Relaxed structures from a DFT study of these cases:
- solid Cu(C11H19O2)(C8H18Si2) (C11H19O2 has SMILES CC(C)CC(=O)C=C([O-])C(C)(C)C, C8H18Si2 has SMILES C[Si](C)(C)C#C[Si](C)(C)C); molecular crystal, 4 formula units per primitive cell
- gaseous Cu(C11H19O2)(C8H18Si2) (C11H19O2 has SMILES CC(C)CC(=O)C=C([O-])C(C)(C)C, C8H18Si2 has SMILES C[Si](C)(C)C#C[Si](C)(C)C); 4 formula units per primitive cell

They can include metastable forms, forms that only their symmetry keeps from distorting, and reference structures, such as a clean host or a free molecule. Many lattices were held, and may come from another functional.

The crystal (Cu(C11H19O2)(C8H18Si2)), relaxed in rev-vdW-DF2 with the lattice free:
{"group": "P2_1/c", "cell": {"a": 11.745, "b": 19.937, "c": 10.978, "beta": 117.58}, "sites": [["C", "4e", 0.0136, 0.5714, 0.1288], ["C", "4e", 0.0404, 0.2228, 0.8632], ["C", "4e", 0.1017, 0.1007, 0.1859], ["C", "4e", 0.1193, 0.542, 0.7894], ["C", "4e", 0.1402, 0.5129, 0.4242], ["C", "4e", 0.1422, 0.1473, 0.1377], ["C", "4e", 0.2118, 0.2072, 0.6377], ["C", "4e", 0.2197, 0.7096, 0.5066], ["C", "4e", 0.293, 0.6765, 0.1143], ["C", "4e", 0.3263, 0.0082, 0.7052], ["C", "4e", 0.3276, 0.1826, 0.0321], ["C", "4e", 0.3302, 0.7397, 0.0617], ["C", "4e", 0.3663, 0.7227, 0.9476], ["C", "4e", 0.4308, 0.0842, 0.6025], ["C", "4e", 0.4522, 0.0161, 0.2643], ["C", "4e", 0.4531, 0.0398, 0.7263], ["C", "4e", 0.4705, 0.6274, 0.8881], ["C", "4e", 0.4776, 0.6745, 0.9868], ["C", "4e", 0.4908, 0.5809, 0.6399], ["Cu", "4e", 0.2724, 0.1288, 0.328], ["H", "4e", 0.0154, 0.1755, 0.8048], ["H", "4e", 0.0454, 0.741, 0.6307], ["H", "4e", 0.0655, 0.2397, 0.3055], ["H", "4e", 0.0679, 0.6188, 0.1621], ["H", "4e", 0.0691, 0.5365, 0.0989], ["H", "4e", 0.0766, 0.5785, 0.8321], ["H", "4e", 0.0788, 0.0818, 0.462], ["H", "4e", 0.1237, 0.01, 0.006], ["H", "4e", 0.1268, 0.5664, 0.7032], ["H", "4e", 0.1277, 0.1903, 0.6489], ["H", "4e", 0.13, 0.7331, 0.4294], ["H", "4e", 0.1934, 0.024, 0.895], ["H", "4e", 0.2008, 0.6896, 0.5892], ["H", "4e", 0.2024, 0.557, 0.467], ["H", "4e", 0.2121, 0.6505, 0.0293], ["H", "4e", 0.2165, 0.5296, 0.87], ["H", "4e", 0.2357, 0.1677, 0.5831], ["H", "4e", 0.2403, 0.6669, 0.456], ["H", "4e", 0.2569, 0.0471, 0.6985], ["H", "4e", 0.2626, 0.6889, 0.1927], ["H", "4e", 0.2811, 0.703, 0.857], ["H", "4e", 0.282, 0.5219, 0.1107], ["H", "4e", 0.2937, 0.2135, 0.7408], ["H", "4e", 0.3125, 0.1332, 0.9819], ["H", "4e", 0.3442, 0.5249, 0.2929], ["H", "4e", 0.3547, 0.2186, 0.9737], ["H", "4e", 0.3586, 0.5047, 0.7455], ["H", "4e", 0.3738, 0.641, 0.1604], ["H", "4e", 0.3807, 0.6267, 0.7924], ["H", "4e", 0.3942, 0.7304, 0.4142], ["H", "4e", 0.3963, 0.6021, 0.6154], ["H", "4e", 0.4075, 0.1786, 0.1372], ["H", "4e", 0.4151, 0.7374, 0.6478], ["H", "4e", 0.4359, 0.0505, 0.1791], ["H", "4e", 0.4449, 0.1226, 0.8536], ["H", "4e", 0.4786, 0.5483, 0.5534], ["H", "4e", 0.491, 0.0454, 0.3604], ["O", "4e", 0.3213, 0.0781, 0.4954], ["O", "4e", 0.4262, 0.1831, 0.3931], ["Si", "4e", 0.0149, 0.0348, 0.2302], ["Si", "4e", 0.1794, 0.2122, 0.0397]]}

A free molecule (19 C, 1 Cu, 37 H, 2 O and 2 Si atoms), relaxed in rev-vdW-DF2:
61
pbc="F F F"
H -0.819 1.388 -3.176
H 0.349 3.458 -0.462
H 0.546 4.525 -1.875
H 1.483 4.83 -0.391
H 4.074 3.335 -2.702
H 3.676 4.757 -1.704
H 2.791 4.458 -3.218
H -4.801 -1.154 -2.234
H -4.053 -0.72 -0.673
H -3.403 -2.076 -1.617
H -4.571 1.189 -3.012
H -2.986 1.999 -3.087
H -3.752 1.691 -1.509
H -3.64 -0.773 -4.384
H -2.054 0.035 -4.464
H -2.173 -1.626 -3.833
H 2.493 1.409 -2.837
H 1.149 2.457 -3.348
H 2.705 2.661 -0.717
H -3.041 -0.96 1.655
H -2.778 -0.826 3.415
H -3.872 -2.079 2.773
H -2.098 -4.288 4.281
H -1.03 -2.99 4.872
H -0.349 -4.35 3.947
H -1.869 -3.315 0.057
H -2.661 -4.502 1.132
H -0.9 -4.579 0.863
H 2.268 1.796 1.605
H 3.663 1.851 2.719
H 2.012 1.671 3.367
H 3.528 -0.502 0.023
H 4.004 -2.027 0.821
H 4.959 -0.546 1.094
H 3.539 -2.327 3.925
H 2.81 -0.987 4.844
H 4.481 -0.848 4.24
O 1.183 0.588 -0.646
O -1.442 -0.656 -0.625
C -0.578 0.865 -2.251
C 0.705 1.097 -1.729
C -1.57 0.023 -1.707
C 0.019 -1.723 2.066
C 1.148 -1.148 2.057
C 1.083 4.037 -1.043
C 3.247 3.967 -2.341
C -3.845 -1.072 -1.693
C -3.591 1.278 -2.517
C -2.675 -0.647 -3.865
C 1.651 2.022 -2.467
C 2.209 3.147 -1.576
C -2.919 -0.107 -2.442
C -2.932 -1.535 2.588
C -1.215 -3.677 4.032
C -1.754 -3.894 0.986
C 2.68 1.386 2.54
C 3.938 -0.935 0.948
C 3.475 -1.231 4.001
Si -1.493 -2.729 2.432
Si 2.843 -0.478 2.399
Cu 0.155 -0.609 0.46

A free molecule (19 C, 1 Cu, 37 H, 2 O and 2 Si atoms), relaxed in rev-vdW-DF2:
61
pbc="F F F"
H 0.133 3.062 1.899
H 1.653 0.921 4.545
H 2.31 -0.73 4.427
H 1.011 -0.209 3.327
H 5.041 1.351 2.847
H 4.681 0.184 4.144
H 4.082 1.854 4.261
H -3.51 4.204 -0.672
H -2.846 2.734 -1.442
H -1.785 4.134 -1.124
H -3.735 1.33 0.482
H -4.395 2.799 1.255
H -3.299 1.726 2.167
H -2.941 4.774 1.679
H -1.836 3.778 2.651
H -1.205 4.764 1.3
H 3.233 2.116 1.304
H 2.202 2.638 2.656
H 3.214 -0.21 2.145
H 3.35 -0.654 -1.06
H 3.415 -1.305 -2.721
H 4.47 -1.99 -1.459
H 3.228 -4.882 -2.029
H 2.197 -4.157 -3.288
H 1.459 -5.083 -1.959
H 2.07 -2.252 1.225
H 3.162 -3.634 0.923
H 1.396 -3.88 0.941
H -1.724 0.029 -4.424
H -2.294 0.829 -2.935
H -3.47 0.107 -4.07
H -3.429 -0.83 -0.587
H -3.544 -2.606 -0.7
H -4.639 -1.582 -1.664
H -3.572 -3.093 -4.291
H -2.477 -4.055 -3.266
H -1.82 -3.101 -4.618
O 1.38 0.346 0.453
O -1.326 1.042 -0.31
C 0.079 2.207 1.23
C 1.234 1.404 1.168
C -1.115 2.011 0.51
C 0.493 -2.015 -1.53
C -0.678 -1.713 -1.906
C 1.929 0.119 3.839
C 4.27 1.022 3.561
C -2.63 3.544 -0.732
C -3.507 2.153 1.172
C -2.046 4.135 1.631
C 2.442 1.782 2.002
C 2.982 0.613 2.844
C -2.306 2.975 0.663
C 3.469 -1.573 -1.655
C 2.266 -4.378 -2.212
C 2.195 -3.182 0.648
C -2.472 -0.016 -3.617
C -3.612 -1.67 -1.275
C -2.576 -3.108 -3.818
Si 2.135 -2.805 -1.19
Si -2.363 -1.633 -2.673
Cu -0.031 -0.339 -0.668
